Relaxed structures from a DFT study of CHCHC adsorbed on Si-terminated TiSi(210) (axes b < c < a)

They can include metastable forms and reference structures, such as a clean host or a free molecule. Learned potentials proposed many of the starting structures, and made any amorphous part.

A slab (C3H2Si32Ti32), relaxed in rev-vdW-DF2 with the first 36 atoms held:
69
Lattice="10.9641 0 0 -4.5495 8.8918 0 0 0 25" pbc="T T F"
Si -0.157 1.901 6
Si 4.657 3.206 6
Si -2.432 6.347 6
Si 2.382 7.652 6
Ti 2.087 3.151 6.142
Ti 6.984 4.295 6.142
Ti -0.188 7.597 6.142
Ti 4.709 8.741 6.142
Ti 1.447 0.019 6.636
Ti 6.344 1.162 6.636
Ti -0.828 4.465 6.636
Ti 4.069 5.608 6.636
Si 3.774 1.107 6.778
Si 8.588 2.413 6.778
Si 1.499 5.553 6.778
Si 6.313 6.859 6.778
Si 8.401 0.67 8.426
Si 2.251 1.975 8.426
Si 6.126 5.116 8.426
Si -0.024 6.421 8.426
Ti -0.319 1.92 8.568
Ti 4.578 3.064 8.568
Ti -2.594 6.366 8.568
Ti 2.303 7.51 8.568
Ti 7.73 3.234 9.062
Ti 1.663 4.377 9.062
Ti 5.455 7.68 9.062
Ti -0.612 8.823 9.062
Si 6.182 1.181 9.204
Si -0.907 4.322 9.204
Si 3.907 5.627 9.204
Si -3.182 8.768 9.204
Si -0.155 0.744 10.852
Si 3.72 3.885 10.852
Si -2.43 5.19 10.852
Si 1.445 8.331 10.852
Ti 8.234 0.708 11.039
Ti 5.953 5.135 11.032
Ti -0.115 6.284 11.038
Ti 2.154 1.833 11.062
Ti 5.33 2.002 11.507
Ti -0.745 3.14 11.538
Ti 3.043 6.444 11.507
Ti -3.02 7.58 11.503
Si 7.619 3.14 11.634
Si 1.512 4.367 11.6
Si 5.347 7.576 11.607
Si -0.764 8.819 11.653
Ti -2.52 5.104 13.323
Ti -0.276 0.609 13.414
Ti 3.598 3.915 13.354
Si 3.867 8.323 13.449
Ti 1.328 8.352 13.354
Si 1.301 2.763 13.508
Si 6.183 3.907 13.531
Si -0.961 7.182 13.523
Ti 7.955 1.914 13.79
Ti 0.705 5.309 13.755
Ti 5.586 6.35 13.75
Ti 2.891 0.829 13.875
Si -3.211 7.546 14.136
Si 5.277 1.816 14.19
Si 2.979 6.273 14.203
Si -0.94 3.418 14.256
C 1.234 1.272 14.902
C 9.784 1.775 15.211
C 0.036 1.144 15.632
H 8.909 1.584 15.871
H 0.001 0.449 16.481

A slab (C3H2Si32Ti32), relaxed in rev-vdW-DF2 with the first 36 atoms held:
69
Lattice="10.9641 0 0 -4.5495 8.8918 0 0 0 25" pbc="T T F"
Si -0.157 1.901 6
Si 4.657 3.206 6
Si -2.432 6.347 6
Si 2.382 7.652 6
Ti 2.087 3.151 6.142
Ti 6.984 4.295 6.142
Ti -0.188 7.597 6.142
Ti 4.709 8.741 6.142
Ti 1.447 0.019 6.636
Ti 6.344 1.162 6.636
Ti -0.828 4.465 6.636
Ti 4.069 5.608 6.636
Si 3.774 1.107 6.778
Si 8.588 2.413 6.778
Si 1.499 5.553 6.778
Si 6.313 6.859 6.778
Si 8.401 0.67 8.426
Si 2.251 1.975 8.426
Si 6.126 5.116 8.426
Si -0.024 6.421 8.426
Ti -0.319 1.92 8.568
Ti 4.578 3.064 8.568
Ti -2.594 6.366 8.568
Ti 2.303 7.51 8.568
Ti 7.73 3.234 9.062
Ti 1.663 4.377 9.062
Ti 5.455 7.68 9.062
Ti -0.612 8.823 9.062
Si 6.182 1.181 9.204
Si -0.907 4.322 9.204
Si 3.907 5.627 9.204
Si -3.182 8.768 9.204
Si -0.155 0.744 10.852
Si 3.72 3.885 10.852
Si -2.43 5.19 10.852
Si 1.445 8.331 10.852
Ti 8.229 0.677 11.027
Ti 2.172 1.817 11.036
Ti 5.962 5.155 11.047
Ti -0.106 6.264 11.036
Ti 5.328 1.978 11.533
Ti -0.748 3.133 11.508
Ti 3.038 6.447 11.517
Ti -3.031 7.599 11.49
Si 7.629 3.116 11.59
Si 1.512 4.342 11.61
Si 5.343 7.583 11.648
Si -0.76 8.781 11.622
Si 6.027 3.916 13.335
Ti -0.241 0.648 13.357
Ti 3.518 3.944 13.352
Ti -2.53 5.067 13.411
Ti 1.294 8.339 13.354
Si 1.311 2.712 13.503
Si -0.99 7.162 13.51
Si 3.878 8.374 13.525
Ti 2.871 0.773 13.754
Ti 7.825 1.964 13.805
Ti 0.655 5.257 13.76
Ti 5.568 6.341 13.814
Si -0.881 3.171 14.189
Si 2.939 6.298 14.205
Si -3.247 7.647 14.162
Si 5.08 1.838 14.282
C 7.372 3.96 14.726
C 6.335 1.933 15.668
C 7.217 3.021 15.782
H 6.317 1.17 16.453
H 7.903 3.077 16.638

A slab (C3H2Si32Ti32), relaxed in rev-vdW-DF2 with the first 36 atoms held:
69
Lattice="10.9641 0 0 -4.5495 8.8918 0 0 0 25" pbc="T T F"
Si -0.157 1.901 6
Si 4.657 3.206 6
Si -2.432 6.347 6
Si 2.382 7.652 6
Ti 2.087 3.151 6.142
Ti 6.984 4.295 6.142
Ti -0.188 7.597 6.142
Ti 4.709 8.741 6.142
Ti 1.447 0.019 6.636
Ti 6.344 1.162 6.636
Ti -0.828 4.465 6.636
Ti 4.069 5.608 6.636
Si 3.774 1.107 6.778
Si 8.588 2.413 6.778
Si 1.499 5.553 6.778
Si 6.313 6.859 6.778
Si 8.401 0.67 8.426
Si 2.251 1.975 8.426
Si 6.126 5.116 8.426
Si -0.024 6.421 8.426
Ti -0.319 1.92 8.568
Ti 4.578 3.064 8.568
Ti -2.594 6.366 8.568
Ti 2.303 7.51 8.568
Ti 7.73 3.234 9.062
Ti 1.663 4.377 9.062
Ti 5.455 7.68 9.062
Ti -0.612 8.823 9.062
Si 6.182 1.181 9.204
Si -0.907 4.322 9.204
Si 3.907 5.627 9.204
Si -3.182 8.768 9.204
Si -0.155 0.744 10.852
Si 3.72 3.885 10.852
Si -2.43 5.19 10.852
Si 1.445 8.331 10.852
Ti 8.237 0.674 11.048
Ti 2.188 1.813 11.036
Ti 5.95 5.122 11.036
Ti -0.099 6.269 11.045
Ti 5.313 2.002 11.534
Ti -0.755 3.143 11.507
Ti 3.041 6.444 11.516
Ti -3.012 7.595 11.506
Si 7.63 3.116 11.609
Si 1.511 4.34 11.602
Si 5.363 7.555 11.642
Si -0.748 8.784 11.641
Ti -0.212 0.626 13.355
Si 1.24 2.698 13.432
Ti 3.515 3.819 13.358
Si 6.224 3.905 13.449
Ti -2.468 5.083 13.353
Ti 1.329 8.346 13.357
Si -0.951 7.18 13.54
Si 3.927 8.355 13.512
Ti 2.988 0.882 13.792
Ti 7.927 1.904 13.767
Ti 0.668 5.253 13.758
Ti 5.585 6.308 13.848
Si -0.93 3.2 14.205
Si 2.966 6.256 14.198
Si -3.186 7.656 14.193
Si 5.4 1.784 14.258
C 4.545 4.981 14.918
C 3.937 2.561 15.229
C 3.889 3.938 15.622
H 3.329 1.901 15.886
H 3.178 4.206 16.415

A slab (C3H2Si32Ti32), relaxed in rev-vdW-DF2 with the first 36 atoms held:
69
Lattice="10.9641 0 0 -4.5495 8.8918 0 0 0 25" pbc="T T F"
Si -0.157 1.901 6
Si 4.657 3.206 6
Si -2.432 6.347 6
Si 2.382 7.652 6
Ti 2.087 3.151 6.142
Ti 6.984 4.295 6.142
Ti -0.188 7.597 6.142
Ti 4.709 8.741 6.142
Ti 1.447 0.019 6.636
Ti 6.344 1.162 6.636
Ti -0.828 4.465 6.636
Ti 4.069 5.608 6.636
Si 3.774 1.107 6.778
Si 8.588 2.413 6.778
Si 1.499 5.553 6.778
Si 6.313 6.859 6.778
Si 8.401 0.67 8.426
Si 2.251 1.975 8.426
Si 6.126 5.116 8.426
Si -0.024 6.421 8.426
Ti -0.319 1.92 8.568
Ti 4.578 3.064 8.568
Ti -2.594 6.366 8.568
Ti 2.303 7.51 8.568
Ti 7.73 3.234 9.062
Ti 1.663 4.377 9.062
Ti 5.455 7.68 9.062
Ti -0.612 8.823 9.062
Si 6.182 1.181 9.204
Si -0.907 4.322 9.204
Si 3.907 5.627 9.204
Si -3.182 8.768 9.204
Si -0.155 0.744 10.852
Si 3.72 3.885 10.852
Si -2.43 5.19 10.852
Si 1.445 8.331 10.852
Ti 8.23 0.693 11.027
Ti 2.183 1.82 11.028
Ti 5.944 5.131 11.029
Ti -0.099 6.267 11.037
Ti 5.319 1.997 11.491
Ti -0.755 3.145 11.494
Ti 3.049 6.459 11.499
Ti -3.008 7.588 11.51
Si 7.617 3.13 11.611
Si 1.512 4.36 11.637
Si 5.37 7.567 11.633
Si -0.75 8.786 11.626
Ti -0.19 0.622 13.353
Si 1.28 2.665 13.438
Si 6.188 3.896 13.448
Ti -2.474 5.052 13.356
Ti 1.312 8.417 13.353
Si 3.935 8.438 13.443
Ti 3.513 3.944 13.453
Si -0.944 7.151 13.532
Ti 2.935 0.8 13.767
Ti 7.846 1.921 13.774
Ti 0.731 5.213 13.878
Ti 5.546 6.34 13.875
Si 2.88 6.476 14.133
Si 5.219 1.855 14.179
Si -0.936 3.139 14.168
Si -3.186 7.613 14.193
C 4.222 5.412 15.046
C 2.077 4.243 15.361
C 3.425 4.462 15.742
H 1.584 3.452 15.953
H 3.895 3.83 16.509
